Relaxed crystal structures

BaSrCaMgSi2O8 (P3m1), relaxed in r2SCAN:
{"group": "P3m1", "cell": {"a": 5.458, "c": 6.905}, "sites": [["Ba", "1a", 0, 0, 0], ["Sr", "1b", "1/3", "2/3", 0.3441], ["Ca", "1c", "2/3", "1/3", 0.6649], ["Mg", "1a", 0, 0, 0.5009], ["Si", "1b", "1/3", "2/3", 0.7737], ["Si", "1c", "2/3", "1/3", 0.2266], ["O", "1b", "1/3", "2/3", 0.0045], ["O", "1c", "2/3", "1/3", 0.9926], ["O", "3d", 0.1746, 0.8254, 0.6782], ["O", "3d", 0.8249, 0.1751, 0.3234]]}

Ba3MgSi2O8 (P-3m1), relaxed in PBE0:
{"group": "P-3m1", "cell": {"a": 5.616, "c": 7.269}, "sites": [["Ba", "1a", 0, 0, 0], ["Ba", "2d", "1/3", "2/3", 0.327], ["Mg", "1b", 0, 0, 0.5], ["Si", "2d", "1/3", "2/3", 0.7618], ["O", "2d", "1/3", "2/3", 0.9817], ["O", "6i", 0.1758, 0.8242, 0.6773]]}

Ba2SrMgSi2O8 (P-3m1), relaxed in r2SCAN:
{"group": "P-3m1", "cell": {"a": 5.58, "c": 7.194}, "sites": [["Sr", "1a", 0, 0, 0], ["Ba", "2d", "1/3", "2/3", 0.3313], ["Mg", "1b", 0, 0, 0.5], ["Si", "2d", "1/3", "2/3", 0.7684], ["O", "2d", "1/3", "2/3", 0.9899], ["O", "6i", 0.1741, 0.8259, 0.6838]]}

Ba5SrMg2Si4O16 (C2/m), relaxed in r2SCAN:
{"group": "I2/m", "cell": {"a": 9.693, "b": 5.598, "c": 14.473, "beta": 89.96}, "sites": [["Sr", "2a", 0, 0, 0], ["Ba", "2c", 0, 0, 0.5], ["Ba", "4i", 0.3335, 0, 0.1643], ["Ba", "4i", 0.8333, 0.5, 0.1644], ["Mg", "4i", -0.0005, 0, 0.2473], ["Si", "4i", 0.3332, 0, 0.3829], ["Si", "4i", 0.8332, 0.5, 0.3818], ["O", "4i", 0.177, 0, 0.3363], ["O", "8j", 0.4139, 0.2391, 0.3433], ["O", "4i", 0.3274, 0, 0.4932], ["O", "4i", 0.6727, 0.5, 0.3434], ["O", "8j", 0.9113, 0.2635, 0.3372], ["O", "4i", 0.8378, 0.5, 0.4922]]}

Ba8SrMg3Si6O24 (P31m), no spin, relaxed in r2SCAN:
{"group": "P31m", "cell": {"a": 9.692, "c": 7.276}, "sites": [["Ba", "2b", "1/3", "2/3", 0], ["Ba", "3c", 0.3317, 0, 0.3008], ["Ba", "3c", 0.6645, 0, 0.6824], ["Sr", "1a", 0, 0, 0.9999], ["Mg", "1a", 0, 0, 0.4644], ["Mg", "2b", "1/3", "2/3", 0.5091], ["Si", "3c", 0.3203, 0, 0.7458], ["Si", "3c", 0.6562, 0, 0.2387], ["O", "3c", 0.1797, 0, 0.6169], ["O", "3c", 0.2672, 0, 0.9556], ["O", "3c", 0.6001, 0, 0.0296], ["O", "3c", 0.8239, 0, 0.2701], ["O", "6d", 0.1585, 0.4909, 0.6913], ["O", "6d", 0.1591, 0.6718, 0.3417]]}

Ba5SrMg2Si4O16 (P2/c), relaxed in r2SCAN:
{"group": "P2/n", "cell": {"a": 9.691, "b": 5.613, "c": 14.514, "beta": 91.7}, "sites": [["Sr", "2e", 0.25, 0.2954, 0.25], ["Ba", "2f", 0.25, 0.2195, 0.75], ["Ba", "4g", 0.5747, 0.2607, 0.4046], ["Ba", "4g", 0.0779, 0.7634, 0.4045], ["Mg", "4g", 0.2475, 0.2575, 0.501], ["Si", "4g", 0.5883, 0.2546, 0.63], ["Si", "4g", 0.088, 0.7536, 0.6263], ["O", "4g", 0.4343, 0.2276, 0.5791], ["O", "4g", 0.6735, 0.4637, 0.5745], ["O", "4g", 0.6706, 1.0002, 0.6195], ["O", "4g", 0.5736, 0.3577, 0.733], ["O", "4g", 0.9318, 0.7299, 0.5798], ["O", "4g", 0.1719, 0.9679, 0.5727], ["O", "4g", 0.1699, 0.503, 0.6063], ["O", "4g", 0.0782, 0.8385, 0.7319]]}

Ba3MgSi2O8 (C2/c), no spin, relaxed in r2SCAN:
{"group": "C2/c", "cell": {"a": 9.719, "b": 5.623, "c": 14.574, "beta": 90.27}, "sites": [["Ba", "4e", 0, 0.0247, 0.25], ["Ba", "8f", 0.1678, 0.4965, 0.5882], ["Mg", "4a", 0, 0, 0], ["Si", "8f", 0.1661, 0.4977, 0.3702], ["O", "8f", 0.0861, 0.2699, 0.4185], ["O", "8f", 0.0869, 0.2586, 0.9042], ["O", "8f", 0.168, 0.4579, 0.2613], ["O", "8f", 0.1765, 0.0071, 0.0867]]}

Ba5SrMg2Si4O16 (P2/c), relaxed in PBE0:
{"group": "P2/n", "cell": {"a": 9.701, "b": 5.611, "c": 14.515, "beta": 91.96}, "sites": [["Sr", "2e", 0.25, 0.2953, 0.25], ["Ba", "2f", 0.25, 0.2164, 0.75], ["Ba", "4g", 0.5734, 0.2605, 0.4039], ["Ba", "4g", 0.0779, 0.7651, 0.4035], ["Mg", "4g", 0.2466, 0.2601, 0.5022], ["Si", "4g", 0.5891, 0.2551, 0.63], ["Si", "4g", 0.0889, 0.7533, 0.626], ["O", "4g", 0.4356, 0.2268, 0.5788], ["O", "4g", 0.6744, 0.4615, 0.5737], ["O", "4g", 0.6712, 0.0007, 0.6216], ["O", "4g", 0.5743, 0.3618, 0.7323], ["O", "4g", 0.9339, 0.728, 0.5781], ["O", "4g", 0.1732, 0.9658, 0.5723], ["O", "4g", 0.171, 0.5023, 0.6083], ["O", "4g", 0.0777, 0.8418, 0.7309]]}

Ba5SrMg2Si4O16 (C2), relaxed in r2SCAN:
{"group": "C2", "cell": {"a": 9.691, "b": 5.618, "c": 14.51, "beta": 91.78}, "sites": [["Sr", "2a", 0, 0.2901, 0], ["Ba", "2b", 0, 0.218, 0.5], ["Ba", "4c", 0.3203, 0.2631, 0.1515], ["Ba", "4c", 0.1669, 0.742, 0.3419], ["Mg", "4c", 0.9896, 0.2619, 0.2504], ["Si", "4c", 0.8323, 0.7534, 0.3754], ["Si", "4c", 0.1567, 0.7419, 0.1183], ["O", "4c", 0.6754, 0.7331, 0.3285], ["O", "4c", 0.9151, 0.9709, 0.3233], ["O", "4c", 0.9133, 0.5032, 0.3538], ["O", "4c", 0.8251, 0.8248, 0.4826], ["O", "4c", 0.3096, 0.7725, 0.1699], ["O", "4c", 0.07, 0.5363, 0.1748], ["O", "4c", 0.0735, 0.9953, 0.1272], ["O", "4c", 0.1749, 0.6274, 0.0174]]}

Ca6MgO7 (R-3m), relaxed in r2SCAN:
{"group": "R-3m", "cell": {"a": 3.332, "c": 57.179}, "sites": [["Mg", "3a", 0, 0, 0], ["Ca", "6c", 0, 0, 0.1422], ["Ca", "6c", 0, 0, 0.2888], ["Ca", "6c", 0, 0, 0.4267], ["O", "6c", 0, 0, 0.069], ["O", "6c", 0, 0, 0.2155], ["O", "6c", 0, 0, 0.3536], ["O", "3b", 0, 0, 0.5]]}

Ba5SrMg2Si4O16 (P3m1), relaxed in r2SCAN:
{"group": "P3m1", "cell": {"a": 5.586, "c": 14.444}, "sites": [["Ba", "1a", 0, 0, 0], ["Ba", "1a", 0, 0, 0.4971], ["Sr", "1b", "1/3", "2/3", 0.1621], ["Ba", "1c", "2/3", "1/3", 0.3322], ["Ba", "1b", "1/3", "2/3", 0.663], ["Ba", "1c", "2/3", "1/3", 0.8345], ["Mg", "1a", 0, 0, 0.2455], ["Mg", "1a", 0, 0, 0.7506], ["Si", "1b", "1/3", "2/3", 0.376], ["Si", "1c", "2/3", "1/3", 0.116], ["Si", "1b", "1/3", "2/3", 0.884], ["Si", "1c", "2/3", "1/3", 0.6176], ["O", "1b", "1/3", "2/3", 0.487], ["O", "1c", "2/3", "1/3", 0.0055], ["O", "1b", "1/3", "2/3", 0.9954], ["O", "1c", "2/3", "1/3", 0.5069], ["O", "3d", 0.1758, 0.8242, 0.3326], ["O", "3d", 0.8249, 0.1751, 0.1587], ["O", "3d", 0.1755, 0.8245, 0.84], ["O", "3d", 0.8251, 0.1749, 0.6604]]}

Ba5SrMg2Si4O16 (P2), relaxed in r2SCAN:
{"group": "P2", "cell": {"a": 9.67, "b": 5.59, "c": 14.45, "beta": 90.06}, "sites": [["Ba", "1a", 0, 0.03, 0], ["Ba", "1c", 0.5, 0.5308, 0], ["Ba", "1b", 0, 0.9945, 0.5], ["Ba", "1d", 0.5, 0.4938, 0.5], ["Ba", "2e", 0.1685, 0.5117, 0.3361], ["Ba", "2e", 0.667, 1.0131, 0.3351], ["Ba", "2e", 0.8335, 0.5184, 0.1628], ["Sr", "2e", 0.3338, 0.0179, 0.1632], ["Mg", "2e", 0.0029, 0.0147, 0.2484], ["Mg", "2e", 0.499, 0.5152, 0.2467], ["Si", "2e", 0.1696, 0.5167, 0.1188], ["Si", "2e", 0.6639, 1.0172, 0.1143], ["Si", "2e", 0.8336, 0.5183, 0.3796], ["Si", "2e", 0.3343, 0.0164, 0.3782], ["O", "2e", 0.0929, 0.2802, 0.165], ["O", "2e", 0.5823, 0.7873, 0.1613], ["O", "2e", 0.9135, 0.7491, 0.3321], ["O", "2e", 0.4131, 0.2432, 0.3275], ["O", "2e", 0.0921, 0.7593, 0.158], ["O", "2e", 0.5836, 0.256, 0.1537], ["O", "2e", 0.9132, 0.2751, 0.3432], ["O", "2e", 0.4134, 0.7722, 0.3426], ["O", "2e", 0.1661, 0.497, 0.0084], ["O", "2e", 0.6674, 0.9981, 0.0033], ["O", "2e", 0.8314, 0.5514, 0.4896], ["O", "2e", 0.3341, 0.0537, 0.4883], ["O", "2e", 0.3274, 0.5233, 0.1607], ["O", "2e", 0.8222, 0.0207, 0.1588], ["O", "2e", 0.6757, 0.5108, 0.3357], ["O", "2e", 0.1765, 1.0082, 0.3354]]}
